Relaxed structures: I4/mmm In(101) on R-3m B6P(0001)

3 cells of In(101) on 1 of B6P(0001), with [13-1] along [11-20]; the film is strained by +4.3% and +3.6% in the plane and −6.8% along its normal. The learned potential PET-MAD placed the film on the substrate, for up to three pairs of terminations. DFT then relaxed up to 6 Å on each side of the interface, with the rest of the substrate held and the rest of the film rigid, and the same atoms of each slab alone.

The interface (B60In15P10), relaxed in r2SCAN+rVV10:
85
Lattice="5.9723 0 0 -2.9861 5.1722 0 0 0 44.8" pbc="T T F"
B 0 0.937 7.298
B -2.175 4.709 7.29
B 2.179 4.708 7.295
P 2.985 1.721 7.45
B 1.473 0.852 8.193
B 4.499 0.851 8.194
B 2.989 3.469 8.188
B -1.56 4.348 8.847
B 1.56 4.348 8.849
B -0.001 1.648 8.855
P 0 3.45 9.399
B 0.932 0.535 9.888
B 5.039 0.537 9.889
B 2.987 4.093 9.884
B 2.985 2.813 11.05
B 2.04 1.177 11.052
B 3.93 1.177 11.051
P 0 3.447 11.627
B 2.986 0.114 12.098
B 1.591 2.529 12.098
B 4.381 2.529 12.098
B 1.591 0.919 12.771
B 4.381 0.919 12.771
B 2.986 3.335 12.771
P 0 0 13.284
B 2.986 0.641 13.822
B 2.049 2.265 13.822
B 3.924 2.265 13.822
B -0.938 2.907 14.984
B 0.938 2.907 14.984
B 0 4.531 14.984
P 0 0 15.522
B 0 1.837 16.036
B -1.395 4.253 16.036
B 1.395 4.253 16.036
B -1.395 2.643 16.709
B 1.395 2.643 16.709
B 0 5.059 16.709
P 2.986 1.724 17.222
B 0 2.365 17.76
B -0.937 3.989 17.76
B 0.937 3.989 17.76
B 0 1.083 18.922
B -2.049 4.631 18.922
B 2.049 4.631 18.922
P 2.986 1.724 19.46
B 1.395 0.805 19.974
B 4.577 0.805 19.974
B 2.986 3.562 19.974
B 0 1.611 20.646
B -1.591 4.367 20.646
B 1.591 4.367 20.646
P 0 3.45 21.152
B 0.933 0.538 21.704
B 5.032 0.534 21.701
B 2.987 4.082 21.693
B 2.99 2.79 22.847
B 2.045 1.178 22.874
B 3.911 1.168 22.866
P 0.001 3.451 23.391
B 2.972 0.103 23.945
B 1.594 2.548 23.915
B 4.392 2.522 23.9
B 3.008 3.368 24.536
B 1.572 0.929 24.599
B 4.387 0.896 24.58
P 5.969 0.001 25.113
B 2.976 0.756 25.635
B 3.908 2.248 25.596
B 2.112 2.279 25.608
In -0.083 2.458 27.037
In 2.69 4 27.541
In 2.739 0.128 27.867
In 1.345 1.764 29.883
In -1.48 3.296 29.913
In 4.573 0.064 30.111
In 3.516 1.705 32.393
In 0.53 3.429 32.393
In -2.456 5.153 32.393
In -0.454 1.682 34.874
In 2.533 3.406 34.874
In -0.454 5.13 34.874
In 1.548 1.677 37.48
In -1.438 3.401 37.48
In 1.548 5.125 37.48

The strained slab of I4/mmm In(101) alone (In15), relaxed in r2SCAN+rVV10:
15
Lattice="5.9723 0 0 -2.9861 5.1722 0 0 0 24" pbc="T T F"
In -0.402 1.665 7.003
In 2.587 3.391 7.002
In -0.404 5.118 7.002
In 4.624 0.032 9.588
In 1.639 1.757 9.589
In -1.347 3.482 9.588
In 3.579 1.672 11.997
In 0.593 3.396 11.997
In -2.393 5.12 11.997
In -0.39 1.649 14.478
In 2.596 3.373 14.478
In -0.39 5.098 14.478
In 1.611 1.645 17.084
In -1.375 3.369 17.084
In 1.611 5.093 17.084
